Relaxed surfaces of ScGa2RhO6 (P21/m)

Miller indices refer to the conventional cell with roughly a = 12.6 Å, b = 3.1 Å, c = 5.9 Å, beta = 103.0°. A slab's termination, or an adsorbate's site, needn't be the most stable one. Unless it was free, the lattice is the bulk crystal's, which may come from another functional.

A (100) slab with H added as an adsorbate (8 Ga, 1 H, 24 O, 4 Rh and 4 Sc atoms, net moment 0.8 μB), relaxed in r2SCAN with the first 26 atoms held:
41
Lattice="-6.286 0 0 -3.143 -5.8903 0 0 0 25.2343" pbc="T T F"
O -7.072 -3.458 6.316
O -3.929 -3.458 6.316
O -3.929 -0.781 6.316
O -0.786 -0.781 6.316
Sc -5.5 -2.12 6.549
Sc -2.357 -2.12 6.549
Ga -7.072 -5.064 7.214
Ga -3.929 -5.064 7.214
O -8.643 -5.065 8.222
O -5.5 -5.065 8.222
O -5.5 -2.107 8.577
O -2.357 -2.107 8.577
Ga -7.072 -2.018 9.544
Ga -3.929 -2.018 9.544
Rh -8.643 -5.025 10.268
Rh -5.5 -5.025 10.268
O -7.072 -3.678 10.423
O -3.929 -3.678 10.423
O -3.929 -0.414 10.422
O -0.786 -0.414 10.422
O -8.643 -4.863 12.311
O -5.5 -4.863 12.311
O -5.5 -2.237 12.312
O -2.357 -2.237 12.312
Rh -7.072 -3.516 12.466
Rh -3.929 -3.516 12.466
Ga -5.501 -0.634 13.128
Ga -2.358 -0.624 13.127
O -3.927 -0.553 14.206
O -0.789 -0.553 14.206
O -7.047 -3.451 14.572
O -3.954 -3.451 14.571
Ga -2.358 -3.582 15.402
Ga -5.5 -3.491 15.591
Sc -3.977 -0.503 16.164
Sc -0.739 -0.504 16.164
O -8.644 -5.086 16.478
O -5.5 -5.147 16.477
O -5.5 -1.874 16.525
O -2.359 -2.023 16.65
H -2.361 -2.403 17.54

A (100) slab with H added as an adsorbate (8 Ga, 1 H, 24 O, 4 Rh and 4 Sc atoms, net moment 1 μB), relaxed in r2SCAN with the first 26 atoms held:
41
Lattice="-6.286 0 0 -3.143 -5.8903 0 0 0 25.2343" pbc="T T F"
O -7.072 -3.458 6.316
O -3.929 -3.458 6.316
O -3.929 -0.781 6.316
O -0.786 -0.781 6.316
Sc -5.5 -2.12 6.549
Sc -2.357 -2.12 6.549
Ga -7.072 -5.064 7.214
Ga -3.929 -5.064 7.214
O -8.643 -5.065 8.222
O -5.5 -5.065 8.222
O -5.5 -2.107 8.577
O -2.357 -2.107 8.577
Ga -7.072 -2.018 9.544
Ga -3.929 -2.018 9.544
Rh -8.643 -5.025 10.268
Rh -5.5 -5.025 10.268
O -7.072 -3.678 10.423
O -3.929 -3.678 10.423
O -3.929 -0.414 10.422
O -0.786 -0.414 10.422
O -8.643 -4.863 12.311
O -5.5 -4.863 12.311
O -5.5 -2.237 12.312
O -2.357 -2.237 12.312
Rh -7.072 -3.516 12.466
Rh -3.929 -3.516 12.466
Ga -5.478 -0.622 13.145
Ga -2.377 -0.622 13.144
O -0.785 -0.693 14.231
O -3.927 -0.489 14.217
H -7.072 -2.336 14.493
O -3.929 -3.475 14.636
O -7.072 -3.28 14.834
Ga -5.409 -3.418 15.747
Ga -2.449 -3.42 15.748
Sc -3.927 -0.467 16.233
Sc -0.784 -0.481 16.282
O -8.652 -5.043 16.558
O -5.488 -5.043 16.555
O -5.475 -1.791 16.584
O -2.379 -1.791 16.584

A (100) slab (8 Ga, 24 O, 4 Rh and 4 Sc atoms), relaxed in HSE06+D4 with the first 26 atoms held:
40
Lattice="-6.286 0 0 -3.143 -5.8903 0 0 0 25.2343" pbc="T T F"
O -7.072 -3.458 6.316
O -3.929 -3.458 6.316
O -3.929 -0.781 6.316
O -0.786 -0.781 6.316
Sc -5.5 -2.12 6.549
Sc -2.357 -2.12 6.549
Ga -7.072 -5.064 7.214
Ga -3.929 -5.064 7.214
O -8.643 -5.065 8.222
O -5.5 -5.065 8.222
O -5.5 -2.107 8.577
O -2.357 -2.107 8.577
Ga -7.072 -2.018 9.544
Ga -3.929 -2.018 9.544
Rh -8.643 -5.025 10.268
Rh -5.5 -5.025 10.268
O -7.072 -3.678 10.423
O -3.929 -3.678 10.423
O -3.929 -0.414 10.422
O -0.786 -0.414 10.422
O -8.643 -4.863 12.311
O -5.5 -4.863 12.311
O -5.5 -2.237 12.312
O -2.357 -2.237 12.312
Rh -7.072 -3.516 12.466
Rh -3.929 -3.516 12.466
Ga -5.5 -0.632 13.164
Ga -2.357 -0.632 13.164
O -3.929 -0.545 14.121
O -0.786 -0.545 14.121
O -7.072 -3.477 14.482
O -3.929 -3.477 14.482
Ga -5.5 -3.477 15.478
Ga -2.357 -3.477 15.478
Sc -3.929 -0.531 16.131
Sc -0.786 -0.531 16.131
O -8.643 -5.089 16.362
O -5.5 -5.089 16.362
O -5.5 -1.864 16.361
O -2.357 -1.864 16.361

A (100) slab with H added as an adsorbate (8 Ga, 1 H, 24 O, 4 Rh and 4 Sc atoms, net moment 1 μB), relaxed in HSE06+D4 with the first 26 atoms held:
41
Lattice="-6.286 0 0 -3.143 -5.8903 0 0 0 25.2343" pbc="T T F"
O -7.072 -3.458 6.316
O -3.929 -3.458 6.316
O -3.929 -0.781 6.316
O -0.786 -0.781 6.316
Sc -5.5 -2.12 6.549
Sc -2.357 -2.12 6.549
Ga -7.072 -5.064 7.214
Ga -3.929 -5.064 7.214
O -8.643 -5.065 8.222
O -5.5 -5.065 8.222
O -5.5 -2.107 8.577
O -2.357 -2.107 8.577
Ga -7.072 -2.018 9.544
Ga -3.929 -2.018 9.544
Rh -8.643 -5.025 10.268
Rh -5.5 -5.025 10.268
O -7.072 -3.678 10.423
O -3.929 -3.678 10.423
O -3.929 -0.414 10.422
O -0.786 -0.414 10.422
O -8.643 -4.863 12.311
O -5.5 -4.863 12.311
O -5.5 -2.237 12.312
O -2.357 -2.237 12.312
Rh -7.072 -3.516 12.466
Rh -3.929 -3.516 12.466
Ga -5.5 -0.634 13.111
Ga -2.357 -0.624 13.108
O -3.925 -0.557 14.166
O -0.79 -0.557 14.166
O -7.053 -3.453 14.52
O -3.947 -3.453 14.52
Ga -2.357 -3.567 15.363
Ga -5.5 -3.479 15.524
Sc -3.977 -0.489 16.119
Sc -0.737 -0.489 16.119
O -8.643 -5.086 16.403
O -5.5 -5.14 16.387
O -5.5 -1.859 16.434
O -2.357 -2.006 16.579
H -2.357 -2.343 17.487
